Relaxed structures from a DFT study of atomic Cl adsorbed on Al-terminated θ-CuAl2(001) precovered with 3.4 CH3CH(CH2)CH3 per nm²

They can include metastable forms and reference structures, such as a clean host or a free molecule. Learned potentials proposed many of the starting structures, and made any amorphous part.

A slab (Al64C20ClCu24H45), relaxed in rev-vdW-DF2 with the first 48 atoms held:
154
Lattice="12.0884 0 0 0 12.0884 0 0 0 25" pbc="T T F"
Al 3.979 0.957 6
Al 10.023 0.957 6
Al 0.957 2.065 6
Al 7.001 2.065 6
Al 5.088 3.979 6
Al 11.132 3.979 6
Al 2.065 5.088 6
Al 8.11 5.088 6
Al 3.979 7.001 6
Al 10.023 7.001 6
Al 0.957 8.11 6
Al 7.001 8.11 6
Al 5.088 10.023 6
Al 11.132 10.023 6
Al 2.065 11.132 6
Al 8.11 11.132 6
Cu 0 0 7.218
Cu 6.044 0 7.218
Cu 3.022 3.022 7.218
Cu 9.066 3.022 7.218
Cu 0 6.044 7.218
Cu 6.044 6.044 7.218
Cu 3.022 9.066 7.218
Cu 9.066 9.066 7.218
Al 2.065 0.957 8.435
Al 8.11 0.957 8.435
Al 5.088 2.065 8.435
Al 11.132 2.065 8.435
Al 0.957 3.979 8.435
Al 7.001 3.979 8.435
Al 3.979 5.088 8.435
Al 10.023 5.088 8.435
Al 2.065 7.001 8.435
Al 8.11 7.001 8.435
Al 5.088 8.11 8.435
Al 11.132 8.11 8.435
Al 0.957 10.023 8.435
Al 7.001 10.023 8.435
Al 3.979 11.132 8.435
Al 10.023 11.132 8.435
Cu 0 0 9.653
Cu 6.044 0 9.653
Cu 3.022 3.022 9.653
Cu 9.066 3.022 9.653
Cu 0 6.044 9.653
Cu 6.044 6.044 9.653
Cu 3.022 9.066 9.653
Cu 9.066 9.066 9.653
Al 5.119 9.972 10.739
Al 3.991 0.974 10.827
Al 0.949 2.112 10.759
Al 5.133 3.966 10.843
Al 11.136 3.983 10.77
Al 9.985 6.969 10.81
Al 0.937 8.141 10.78
Al 7.014 8.077 10.825
Al 11.146 10.024 10.775
Al 8.112 11.137 10.825
Al 10.029 0.973 10.855
Al 6.982 2.087 10.865
Al 2.083 5.082 10.878
Al 8.067 5.05 10.856
Al 4.029 7.032 10.901
Al 2.053 11.128 10.863
Cu 6.037 0.016 12.129
Cu 0.024 6.037 12.125
Cu 2.991 9.067 12.128
Cu 9.044 9.054 12.086
Cu 12.084 12.084 12.125
Cu 3.065 3.04 12.155
Cu 9.044 3.031 12.16
Cu 6.104 6.094 12.228
Al 11.353 2.302 12.996
Al 10.023 5.21 13.045
Al 11.257 8.278 12.988
Al 6.777 9.834 12.991
Al 3.945 11.096 13.024
Al 8.211 0.836 13.068
Al 2.024 0.956 13.063
Al 3.975 5.146 13.064
Al 2.07 7.004 13.074
Al 10.053 11.073 13.141
Al 4.638 1.628 13.521
Al 8.14 7.213 13.467
Al 1.088 10.192 13.499
Al 1.182 4.195 13.568
Al 7.485 4.448 13.568
Al 4.814 7.93 13.628
H 6.251 1.734 15.45
H 10.995 10.438 15.355
C 5.156 1.605 15.453
H 9.08 2.307 15.459
H 11.812 6.296 15.502
C 1.068 10.191 15.511
H 4.48 11.609 15.48
H 12.067 0.639 15.578
C 1.439 4.105 15.56
C 7.241 4.439 15.552
Cl 8.308 7.852 15.578
C 4.55 8.257 15.601
H 4.146 9.29 15.579
H 1.786 3.062 15.706
H 6.899 5.473 15.723
H 1.28 9.135 15.761
H 6.41 3.792 15.87
H 2.27 4.749 15.888
H 4.522 5.472 15.89
H 1.889 10.786 15.944
H 4.74 2.487 15.971
H 11.426 3.845 15.98
H 9.328 4.749 16.005
H 2.707 7.19 15.99
H 5.564 8.339 16.035
C 11.807 10.618 16.113
C 4.782 0.311 16.211
H 6.819 11.615 16.317
C 11.78 0.02 16.447
C 8.477 4.178 16.428
C 0.204 4.368 16.434
C 8.864 2.7 16.468
C 11.964 5.861 16.505
C 3.67 7.391 16.509
H 2.719 0.94 16.551
H 10.778 0.339 16.771
C 4.337 6.052 16.811
H 8.047 2.096 16.898
H 0.704 6.412 16.984
C 5.969 11.824 16.988
C 3.58 0.554 17.122
H 9.759 2.538 17.087
H 11.051 6.051 17.091
H 11.359 8.708 17.07
H 0.401 0.239 17.263
H 5.314 6.214 17.295
C 11.421 9.774 17.331
H 3.723 5.43 17.483
H 5.698 10.881 17.489
H 2.846 9.08 17.632
H 3.266 11.719 17.635
H 10.443 10.081 17.736
H 6.311 0.448 17.757
H 0.586 2.716 17.818
C 0.397 3.801 17.846
H 8.028 5.782 17.843
C 3.348 8.12 17.821
H 3.831 1.303 17.891
C 8.24 4.702 17.851
H 0.087 9.889 18.128
H 7.38 4.186 18.31
H 1.262 4.28 18.336
H 4.277 8.324 18.379
H 11.6 3.979 18.477
H 9.119 4.529 18.493
H 2.693 7.513 18.468

A slab (Al64C20ClCu24H45), relaxed in rev-vdW-DF2 with the first 48 atoms held:
154
Lattice="12.0884 0 0 0 12.0884 0 0 0 25" pbc="T T F"
Al 3.979 0.957 6
Al 10.023 0.957 6
Al 0.957 2.065 6
Al 7.001 2.065 6
Al 5.088 3.979 6
Al 11.132 3.979 6
Al 2.065 5.088 6
Al 8.11 5.088 6
Al 3.979 7.001 6
Al 10.023 7.001 6
Al 0.957 8.11 6
Al 7.001 8.11 6
Al 5.088 10.023 6
Al 11.132 10.023 6
Al 2.065 11.132 6
Al 8.11 11.132 6
Cu 0 0 7.218
Cu 6.044 0 7.218
Cu 3.022 3.022 7.218
Cu 9.066 3.022 7.218
Cu 0 6.044 7.218
Cu 6.044 6.044 7.218
Cu 3.022 9.066 7.218
Cu 9.066 9.066 7.218
Al 2.065 0.957 8.435
Al 8.11 0.957 8.435
Al 5.088 2.065 8.435
Al 11.132 2.065 8.435
Al 0.957 3.979 8.435
Al 7.001 3.979 8.435
Al 3.979 5.088 8.435
Al 10.023 5.088 8.435
Al 2.065 7.001 8.435
Al 8.11 7.001 8.435
Al 5.088 8.11 8.435
Al 11.132 8.11 8.435
Al 0.957 10.023 8.435
Al 7.001 10.023 8.435
Al 3.979 11.132 8.435
Al 10.023 11.132 8.435
Cu 0 0 9.653
Cu 6.044 0 9.653
Cu 3.022 3.022 9.653
Cu 9.066 3.022 9.653
Cu 0 6.044 9.653
Cu 6.044 6.044 9.653
Cu 3.022 9.066 9.653
Cu 9.066 9.066 9.653
Al 10.008 0.956 10.827
Al 0.956 2.104 10.756
Al 6.978 2.083 10.829
Al 5.131 3.951 10.817
Al 11.159 3.966 10.76
Al 8.081 5.062 10.839
Al 4.007 7.019 10.832
Al 10.012 6.988 10.821
Al 0.949 8.141 10.763
Al 6.961 8.138 10.834
Al 5.116 10.005 10.838
Al 11.158 10.008 10.768
Al 2.077 11.144 10.848
Al 4.025 0.991 10.867
Al 2.07 5.07 10.887
Al 8.062 11.115 10.863
Cu 0.018 0.008 12.089
Cu 3.047 3.029 12.149
Cu 9.075 3.053 12.128
Cu 0.038 6.031 12.112
Cu 6.074 6.031 12.144
Cu 3.012 9.08 12.143
Cu 9.043 9.109 12.143
Cu 6.05 0.002 12.205
Al 11.368 2.276 13.004
Al 3.941 5.118 13.02
Al 8.231 6.995 13.013
Al 11.296 8.254 12.99
Al 3.886 11.141 13.03
Al 1.988 0.976 13.083
Al 8.213 0.999 13.051
Al 10.114 5.113 13.075
Al 2.032 7.022 13.077
Al 10.101 11.199 13.054
Al 1.013 10.159 13.444
Al 7.475 4.391 13.534
Al 4.674 7.721 13.471
Al 4.582 1.598 13.593
Al 1.154 4.181 13.586
Al 7.51 10.503 13.607
H 6.383 7.844 15.329
C 5.29 8.015 15.349
H 9.682 3.261 15.425
H 11.592 6.22 15.35
C 7.077 4.292 15.496
H 9.154 8.278 15.507
H 9.843 10.705 15.452
C 4.625 1.886 15.578
C 1.558 4.315 15.562
H 5.979 4.255 15.604
H 5.15 9.075 15.623
Cl 1.056 10.55 15.609
C 7.667 10.616 15.617
H 4.312 11.186 15.578
H 4.355 2.949 15.718
H 1.993 3.319 15.776
H 2.355 5.049 15.777
H 7.363 11.66 15.822
H 5.66 1.778 15.935
H 7.37 5.299 15.857
H 2.588 7.613 15.866
H 2.696 0.97 16.006
H 7.513 2.228 15.991
H 4.59 6.09 16.075
H 6.937 9.978 16.138
H 11.65 3.849 16.167
C 9.072 10.357 16.186
C 7.732 3.237 16.398
C 9.246 3.389 16.43
C 11.891 5.97 16.383
C 4.649 7.136 16.439
C 9.328 8.87 16.424
C 3.709 1.013 16.456
C 0.354 4.547 16.486
C 4.234 11.673 16.569
H 0.555 6.712 16.693
H 10.364 8.69 16.747
H 9.519 4.393 16.793
C 3.235 7.614 16.76
H 11.007 6.106 17.026
H 5.241 11.669 17.016
H 9.717 2.647 17.095
H 3.252 8.648 17.14
H 8.648 8.483 17.203
H 3.57 11.048 17.183
H 9.201 0.157 17.273
H 6.525 6.775 17.507
H 2.76 6.977 17.522
C 9.319 11.166 17.463
C 5.506 7.136 17.711
H 3.256 2.661 17.828
H 6.076 3.246 17.833
C 7.173 3.314 17.824
C 3.571 1.608 17.864
C 0.682 4.214 17.947
H 10.335 10.995 17.852
H 0.978 3.161 18.058
H 5.584 8.158 18.119
H 8.596 10.88 18.245
H 7.452 4.277 18.284
H 1.512 4.841 18.314
H 4.535 1.561 18.396
H 2.832 1.048 18.458
H 7.576 2.508 18.458
H 5.066 6.492 18.489
H 11.9 4.393 18.599

A slab (Al64C20ClCu24H45), relaxed in rev-vdW-DF2 with the first 48 atoms held:
154
Lattice="12.0884 0 0 0 12.0884 0 0 0 25" pbc="T T F"
Al 3.979 0.957 6
Al 10.023 0.957 6
Al 0.957 2.065 6
Al 7.001 2.065 6
Al 5.088 3.979 6
Al 11.132 3.979 6
Al 2.065 5.088 6
Al 8.11 5.088 6
Al 3.979 7.001 6
Al 10.023 7.001 6
Al 0.957 8.11 6
Al 7.001 8.11 6
Al 5.088 10.023 6
Al 11.132 10.023 6
Al 2.065 11.132 6
Al 8.11 11.132 6
Cu 0 0 7.218
Cu 6.044 0 7.218
Cu 3.022 3.022 7.218
Cu 9.066 3.022 7.218
Cu 0 6.044 7.218
Cu 6.044 6.044 7.218
Cu 3.022 9.066 7.218
Cu 9.066 9.066 7.218
Al 2.065 0.957 8.435
Al 8.11 0.957 8.435
Al 5.088 2.065 8.435
Al 11.132 2.065 8.435
Al 0.957 3.979 8.435
Al 7.001 3.979 8.435
Al 3.979 5.088 8.435
Al 10.023 5.088 8.435
Al 2.065 7.001 8.435
Al 8.11 7.001 8.435
Al 5.088 8.11 8.435
Al 11.132 8.11 8.435
Al 0.957 10.023 8.435
Al 7.001 10.023 8.435
Al 3.979 11.132 8.435
Al 10.023 11.132 8.435
Cu 0 0 9.653
Cu 6.044 0 9.653
Cu 3.022 3.022 9.653
Cu 9.066 3.022 9.653
Cu 0 6.044 9.653
Cu 6.044 6.044 9.653
Cu 3.022 9.066 9.653
Cu 9.066 9.066 9.653
Al 0.946 2.115 10.745
Al 5.116 9.974 10.734
Al 3.997 0.977 10.839
Al 5.137 3.967 10.848
Al 11.136 3.987 10.769
Al 8.071 5.06 10.838
Al 9.987 6.977 10.816
Al 0.929 8.142 10.771
Al 7.012 8.078 10.814
Al 11.137 10.027 10.781
Al 8.101 11.137 10.843
Al 10.021 0.968 10.852
Al 6.987 2.089 10.854
Al 2.073 5.07 10.887
Al 4.015 7.027 10.887
Al 2.051 11.126 10.851
Cu 9.063 3.03 12.14
Cu 0.011 6.037 12.128
Cu 9.038 9.045 12.106
Cu 2.978 9.061 12.12
Cu 12.072 12.081 12.118
Cu 6.037 0.03 12.152
Cu 3.087 3.025 12.171
Cu 6.09 6.099 12.216
Al 2.024 0.938 13.021
Al 11.372 2.308 12.985
Al 3.955 5.159 13.05
Al 9.992 5.221 13.033
Al 11.271 8.295 12.998
Al 6.758 9.808 12.976
Al 3.938 11.076 13.015
Al 8.194 0.884 13.098
Al 2.047 7.014 13.076
Al 10.025 11.098 13.137
Al 7.452 4.393 13.5
Al 8.098 7.192 13.48
Al 1.095 10.209 13.515
Al 4.632 1.562 13.606
Al 1.185 4.195 13.583
Al 4.785 7.916 13.631
H 9.581 3.226 15.4
H 5.837 4.013 15.42
C 6.928 4.182 15.412
H 11.849 6.364 15.446
H 11.026 10.644 15.359
H 6.585 11.743 15.431
H 0.13 0.789 15.516
H 4.119 9.338 15.536
C 1.085 10.294 15.528
C 4.539 1.539 15.614
C 1.496 4.186 15.571
Cl 8.234 7.715 15.62
C 4.533 8.311 15.592
H 1.815 3.14 15.748
H 4.074 11.514 15.715
H 3.546 1.982 15.817
H 7.064 5.208 15.805
H 1.257 9.243 15.827
H 2.355 4.816 15.851
H 4.512 5.549 15.946
H 1.928 10.877 15.935
H 7.442 2.163 15.989
H 2.702 7.251 16.038
H 5.55 8.414 16.013
H 5.265 2.23 16.061
H 11.516 3.939 16.073
C 11.845 10.803 16.113
C 4.645 0.172 16.312
C 11.896 0.214 16.402
C 7.622 3.193 16.354
C 9.129 3.416 16.388
C 6.087 11.759 16.416
C 0.292 4.497 16.469
C 12.022 5.985 16.468
C 3.67 7.47 16.537
H 10.912 0.601 16.712
H 9.355 4.458 16.67
H 6.126 10.739 16.826
C 4.352 6.145 16.859
H 0.749 6.581 16.912
H 6.676 0.325 17.079
H 9.622 2.752 17.115
H 11.108 6.182 17.051
H 11.303 8.945 17.123
H 0.526 0.42 17.214
H 5.344 6.325 17.307
C 11.418 10.015 17.355
H 2.943 0.52 17.643
H 3.763 5.535 17.562
H 2.852 9.182 17.631
C 4.001 0.221 17.704
H 10.456 10.38 17.75
H 5.962 3.195 17.8
C 7.056 3.313 17.777
C 3.364 8.231 17.834
H 0.742 2.933 17.931
C 0.532 4.014 17.905
H 0.089 10.114 18.148
H 7.289 4.309 18.188
H 4.054 11.33 18.205
H 4.521 0.958 18.338
H 1.396 4.536 18.349
H 7.496 2.558 18.448
H 4.3 8.456 18.371
H 11.744 4.207 18.545
H 2.724 7.635 18.506

A slab (Al64C20ClCu24H45), relaxed in rev-vdW-DF2 with the first 48 atoms held:
154
Lattice="12.0884 0 0 0 12.0884 0 0 0 25" pbc="T T F"
Al 3.979 0.957 6
Al 10.023 0.957 6
Al 0.957 2.065 6
Al 7.001 2.065 6
Al 5.088 3.979 6
Al 11.132 3.979 6
Al 2.065 5.088 6
Al 8.11 5.088 6
Al 3.979 7.001 6
Al 10.023 7.001 6
Al 0.957 8.11 6
Al 7.001 8.11 6
Al 5.088 10.023 6
Al 11.132 10.023 6
Al 2.065 11.132 6
Al 8.11 11.132 6
Cu 0 0 7.218
Cu 6.044 0 7.218
Cu 3.022 3.022 7.218
Cu 9.066 3.022 7.218
Cu 0 6.044 7.218
Cu 6.044 6.044 7.218
Cu 3.022 9.066 7.218
Cu 9.066 9.066 7.218
Al 2.065 0.957 8.435
Al 8.11 0.957 8.435
Al 5.088 2.065 8.435
Al 11.132 2.065 8.435
Al 0.957 3.979 8.435
Al 7.001 3.979 8.435
Al 3.979 5.088 8.435
Al 10.023 5.088 8.435
Al 2.065 7.001 8.435
Al 8.11 7.001 8.435
Al 5.088 8.11 8.435
Al 11.132 8.11 8.435
Al 0.957 10.023 8.435
Al 7.001 10.023 8.435
Al 3.979 11.132 8.435
Al 10.023 11.132 8.435
Cu 0 0 9.653
Cu 6.044 0 9.653
Cu 3.022 3.022 9.653
Cu 9.066 3.022 9.653
Cu 0 6.044 9.653
Cu 6.044 6.044 9.653
Cu 3.022 9.066 9.653
Cu 9.066 9.066 9.653
Al 5.123 3.929 10.732
Al 9.966 0.916 10.771
Al 7.014 2.037 10.837
Al 0.895 2.109 10.779
Al 2.107 5.123 10.781
Al 8.117 5.097 10.807
Al 4.029 7.042 10.845
Al 10.021 7.015 10.833
Al 0.946 8.153 10.771
Al 5.139 10 10.83
Al 11.132 10.021 10.783
Al 8.061 11.093 10.844
Al 4.022 0.961 10.889
Al 11.069 4.029 10.88
Al 6.999 8.119 10.865
Al 2.074 11.1 10.874
Cu 3.007 2.982 12.108
Cu 9.037 3.052 12.121
Cu 6.037 6.064 12.133
Cu 12.046 6.056 12.124
Cu 0.016 12.055 12.124
Cu 6.096 0.051 12.201
Cu 3.072 9.042 12.166
Cu 9.041 9.081 12.157
Al 2.08 0.914 13.043
Al 6.775 3.804 12.989
Al 0.905 3.928 13.036
Al 3.96 4.978 13.05
Al 8.269 6.818 13.004
Al 2.032 6.922 13.034
Al 11.348 8.335 13.014
Al 3.982 11.159 13.043
Al 9.985 11.272 13.031
Al 11.119 2.069 13.06
Al 8.098 1.179 13.463
Al 10.2 4.942 13.543
Al 7.439 10.483 13.543
Al 4.831 1.935 13.608
Al 4.619 7.577 13.589
Al 1.205 10.221 13.578
H 11.763 0.249 15.436
H 8.975 8.333 15.387
H 2.632 3.51 15.542
H 5.966 5.212 15.483
H 0.564 6.074 15.486
C 7.13 10.447 15.518
C 4.66 1.6 15.589
Cl 8.193 1.699 15.605
C 10.149 4.869 15.55
C 4.8 7.733 15.576
C 1.404 10.157 15.582
H 5.169 0.63 15.734
H 2.583 0.989 15.693
H 9.345 4.134 15.739
H 1.736 9.112 15.749
H 6.805 11.487 15.7
H 5.834 8.026 15.813
H 6.271 9.818 15.791
H 11.931 3.695 15.896
H 9.748 5.85 15.871
H 4.159 8.589 15.859
H 11.379 9.888 15.922
H 2.228 10.801 15.937
H 3.598 5.954 15.96
H 5.32 2.342 16.076
H 9.191 10.743 16.069
C 3.307 1.572 16.307
C 11.388 4.528 16.389
C 4.45 6.492 16.423
C 8.731 8.671 16.41
C 8.33 10.147 16.431
C 0.134 10.425 16.406
C 11.869 11.914 16.45
C 2.724 2.97 16.501
C 5.643 5.534 16.489
C 0.248 5.726 16.485
H 7.911 8.036 16.786
H 10.924 0.006 16.985
H 0.573 0.395 16.964
H 1.726 2.926 16.962
H 6.506 6.028 16.966
H 11.827 6.572 16.979
H 9.613 8.485 17.043
H 5.412 4.63 17.071
H 1.153 5.489 17.065
H 3.375 3.57 17.159
H 3.778 11.911 17.538
C 3.433 0.862 17.662
H 10.348 3.154 17.731
C 10.99 4.047 17.79
C 4.016 6.905 17.834
H 3.133 7.562 17.802
H 0.47 8.788 17.819
C 0.272 9.871 17.83
C 8.032 10.599 17.866
H 7.799 11.674 17.9
H 2.475 0.842 18.206
H 4.17 1.385 18.293
H 10.427 4.833 18.32
H 4.827 7.453 18.342
H 7.164 10.049 18.268
H 11.875 3.798 18.398
H 3.765 6.025 18.449
H 11.447 10.048 18.421
H 1.112 10.361 18.351
H 8.889 10.41 18.533

A slab (Al64C20ClCu24H45), relaxed in rev-vdW-DF2 with the first 48 atoms held:
154
Lattice="12.0884 0 0 0 12.0884 0 0 0 25" pbc="T T F"
Al 3.979 0.957 6
Al 10.023 0.957 6
Al 0.957 2.065 6
Al 7.001 2.065 6
Al 5.088 3.979 6
Al 11.132 3.979 6
Al 2.065 5.088 6
Al 8.11 5.088 6
Al 3.979 7.001 6
Al 10.023 7.001 6
Al 0.957 8.11 6
Al 7.001 8.11 6
Al 5.088 10.023 6
Al 11.132 10.023 6
Al 2.065 11.132 6
Al 8.11 11.132 6
Cu 0 0 7.218
Cu 6.044 0 7.218
Cu 3.022 3.022 7.218
Cu 9.066 3.022 7.218
Cu 0 6.044 7.218
Cu 6.044 6.044 7.218
Cu 3.022 9.066 7.218
Cu 9.066 9.066 7.218
Al 2.065 0.957 8.435
Al 8.11 0.957 8.435
Al 5.088 2.065 8.435
Al 11.132 2.065 8.435
Al 0.957 3.979 8.435
Al 7.001 3.979 8.435
Al 3.979 5.088 8.435
Al 10.023 5.088 8.435
Al 2.065 7.001 8.435
Al 8.11 7.001 8.435
Al 5.088 8.11 8.435
Al 11.132 8.11 8.435
Al 0.957 10.023 8.435
Al 7.001 10.023 8.435
Al 3.979 11.132 8.435
Al 10.023 11.132 8.435
Cu 0 0 9.653
Cu 6.044 0 9.653
Cu 3.022 3.022 9.653
Cu 9.066 3.022 9.653
Cu 0 6.044 9.653
Cu 6.044 6.044 9.653
Cu 3.022 9.066 9.653
Cu 9.066 9.066 9.653
Al 6.984 2.101 10.73
Al 5.12 3.98 10.743
Al 2.132 5.125 10.733
Al 9.938 6.928 10.692
Al 2.116 11.17 10.687
Al 9.962 0.934 10.766
Al 3.99 0.967 10.82
Al 0.931 8.153 10.844
Al 8.044 11.098 10.836
Al 0.97 2.052 10.851
Al 11.13 3.986 10.855
Al 8.043 5.041 10.895
Al 4.065 7.048 10.855
Al 6.991 8.128 10.893
Al 5.109 10 10.881
Al 11.13 10.005 10.875
Cu -0.001 0.007 12.111
Cu 5.998 0.013 12.126
Cu 3.032 2.915 12.133
Cu 12.054 6.034 12.108
Cu 3.072 9.012 12.149
Cu 9.082 3.124 12.169
Cu 6.087 6.061 12.207
Cu 9.008 9.119 12.175
Al 11.175 2.113 12.988
Al 5.325 2.311 12.985
Al 0.985 3.955 12.997
Al 2.083 6.816 12.968
Al 8.367 6.83 13.028
Al 10.994 7.985 13.043
Al 3.764 11.331 12.985
Al 9.945 11.334 13.025
Al 8.031 1.129 13.081
Al 3.995 4.941 13.059
Al 1.191 10.249 13.092
Al 7.384 10.534 13.524
Al 1.833 1.086 13.604
Al 7.265 4.2 13.636
Al 10.313 4.945 13.636
Al 4.597 7.542 13.618
Cl 0.063 9.161 14.822
C 6.804 10.515 15.435
H 8.646 2.055 15.484
H 11.096 3.395 15.543
H 8.998 8.81 15.548
H 6.274 11.482 15.532
H 4.216 1.002 15.587
C 1.437 1.515 15.552
H 1.427 2.62 15.605
C 7.13 4.388 15.648
C 10.741 4.441 15.557
H 2.362 7.118 15.626
C 4.405 7.863 15.6
H 6.034 9.741 15.575
H 0.389 1.202 15.733
H 3.899 5.112 15.708
H 4.227 8.951 15.685
H 6.214 4.998 15.758
H 0.513 5.546 15.809
H 10.576 7.112 15.92
H 2.649 11.051 15.911
H 6.168 2.495 15.975
H 9.771 4.409 16.078
H 7.943 5.009 16.061
H 5.353 7.656 16.131
C 3.249 7.121 16.3
H 3.841 2.535 16.419
C 11.693 5.299 16.401
H 8.645 11.133 16.385
C 3.779 1.438 16.505
C 8.223 2.218 16.493
C 6.966 3.091 16.46
C 8.514 8.999 16.52
C 7.853 10.375 16.546
C 3.607 5.673 16.615
C 2.334 0.979 16.678
H 7.766 8.202 16.679
C 11.002 6.601 16.797
C 2.256 11.548 16.817
H 8.003 1.232 16.929
H 1.219 11.208 16.964
H 9.018 2.682 17.098
H 2.767 5.136 17.08
H 4.462 5.642 17.308
H 11.684 7.303 17.303
H 9.28 8.904 17.304
H 4.41 1.125 17.352
H 0.595 3.624 17.415
H 2.473 8.863 17.368
H 10.162 6.386 17.48
H 1.965 1.411 17.631
C 2.826 7.845 17.585
C 0.047 4.545 17.663
H 2.857 11.198 17.671
C 6.524 3.378 17.901
H 5.556 3.895 17.935
C 7.217 10.635 17.918
H 6.743 11.628 17.96
H 2.017 7.304 18.1
H 6.434 9.885 18.122
H 11.252 4.259 18.257
H 0.692 5.169 18.303
H 3.679 7.922 18.28
H 7.268 4.017 18.407
H 6.431 2.447 18.484
H 7.963 10.576 18.727

A slab (Al64C20Cu24H45), relaxed in rev-vdW-DF2 with the first 48 atoms held:
153
Lattice="12.0884 0 0 0 12.0884 0 0 0 25" pbc="T T F"
Al 3.979 0.957 6
Al 10.023 0.957 6
Al 0.957 2.065 6
Al 7.001 2.065 6
Al 5.088 3.979 6
Al 11.132 3.979 6
Al 2.065 5.088 6
Al 8.11 5.088 6
Al 3.979 7.001 6
Al 10.023 7.001 6
Al 0.957 8.11 6
Al 7.001 8.11 6
Al 5.088 10.023 6
Al 11.132 10.023 6
Al 2.065 11.132 6
Al 8.11 11.132 6
Cu 0 0 7.218
Cu 6.044 0 7.218
Cu 3.022 3.022 7.218
Cu 9.066 3.022 7.218
Cu 0 6.044 7.218
Cu 6.044 6.044 7.218
Cu 3.022 9.066 7.218
Cu 9.066 9.066 7.218
Al 2.065 0.957 8.435
Al 8.11 0.957 8.435
Al 5.088 2.065 8.435
Al 11.132 2.065 8.435
Al 0.957 3.979 8.435
Al 7.001 3.979 8.435
Al 3.979 5.088 8.435
Al 10.023 5.088 8.435
Al 2.065 7.001 8.435
Al 8.11 7.001 8.435
Al 5.088 8.11 8.435
Al 11.132 8.11 8.435
Al 0.957 10.023 8.435
Al 7.001 10.023 8.435
Al 3.979 11.132 8.435
Al 10.023 11.132 8.435
Cu 0 0 9.653
Cu 6.044 0 9.653
Cu 3.022 3.022 9.653
Cu 9.066 3.022 9.653
Cu 0 6.044 9.653
Cu 6.044 6.044 9.653
Cu 3.022 9.066 9.653
Cu 9.066 9.066 9.653
Al 3.991 0.972 10.828
Al 0.954 2.106 10.763
Al 5.128 3.949 10.828
Al 11.148 3.971 10.753
Al 10.015 6.971 10.818
Al 0.95 8.139 10.782
Al 6.975 8.111 10.753
Al 5.098 9.997 10.76
Al 11.157 10.023 10.772
Al 8.108 11.136 10.84
Al 10.026 0.968 10.858
Al 6.98 2.078 10.863
Al 2.078 5.078 10.886
Al 8.077 5.051 10.855
Al 4.013 7.024 10.888
Al 2.054 11.124 10.871
Cu 0.006 0.002 12.126
Cu 6.038 0 12.136
Cu 3.054 3.038 12.15
Cu 0.035 6.046 12.127
Cu 3.006 9.069 12.144
Cu 9.072 9.08 12.097
Cu 9.032 3.024 12.164
Cu 6.071 6.044 12.17
Al 11.344 2.295 12.995
Al 8.205 7.039 13.049
Al 11.295 8.297 12.99
Al 6.796 9.782 12.994
Al 3.94 11.113 13.038
Al 8.195 0.844 13.076
Al 2.029 0.964 13.07
Al 3.971 5.132 13.058
Al 10.113 5.105 13.086
Al 2.083 7.003 13.077
Al 10.057 11.109 13.129
Al 4.655 1.65 13.504
Al 1.103 10.218 13.526
Al 1.165 4.194 13.558
Al 7.477 4.437 13.572
Al 4.835 7.873 13.606
C 5.209 1.727 15.426
H 6.308 1.821 15.395
H 11.935 0.541 15.48
H 9.025 2.357 15.543
C 1.466 4.111 15.545
H 11.902 6.348 15.527
C 1.152 10.19 15.539
C 7.308 4.574 15.567
C 4.752 8.18 15.6
H 4.516 9.264 15.625
H 11.071 10.238 15.577
H 4.665 11.707 15.602
H 1.788 3.061 15.69
H 7.005 5.632 15.682
H 2.324 4.734 15.846
H 1.398 9.132 15.755
H 4.831 2.649 15.904
H 9.425 4.806 15.921
H 11.462 3.912 16.025
H 6.467 3.981 15.958
H 4.502 5.435 15.98
H 2.823 7.302 16.032
H 5.792 8.103 15.978
H 1.981 10.789 15.95
C 11.917 10.567 16.227
C 4.81 0.498 16.272
H 2.684 0.993 16.27
C 8.562 4.313 16.414
C 11.786 12.078 16.425
C 8.876 2.821 16.533
C 0.267 4.411 16.453
C 12.073 5.914 16.527
C 3.801 7.43 16.543
H 6.852 11.971 16.745
H 10.793 0.259 16.817
C 4.341 6.044 16.886
C 3.486 0.753 16.988
H 8.048 2.292 17.033
H 0.844 6.442 16.975
H 0.454 0.348 17.142
H 9.789 2.648 17.123
H 11.187 6.131 17.145
C 5.907 0.107 17.266
H 5.313 6.13 17.398
H 11.77 8.746 17.429
H 3.656 5.492 17.548
H 3.134 9.221 17.608
C 11.744 9.838 17.565
H 3.167 11.967 17.576
H 3.583 1.611 17.675
H 8.253 6.027 17.738
H 0.636 2.752 17.83
C 8.414 4.94 17.806
C 3.552 8.228 17.83
H 5.618 11.304 17.846
C 0.482 3.842 17.861
H 6.098 0.929 17.977
H 10.787 10.102 18.044
H 1.375 4.294 18.325
H 7.548 4.504 18.332
H 0.469 10.11 18.258
H 9.308 4.764 18.425
H 4.498 8.371 18.378
H 11.709 4.047 18.518
H 2.849 7.704 18.499
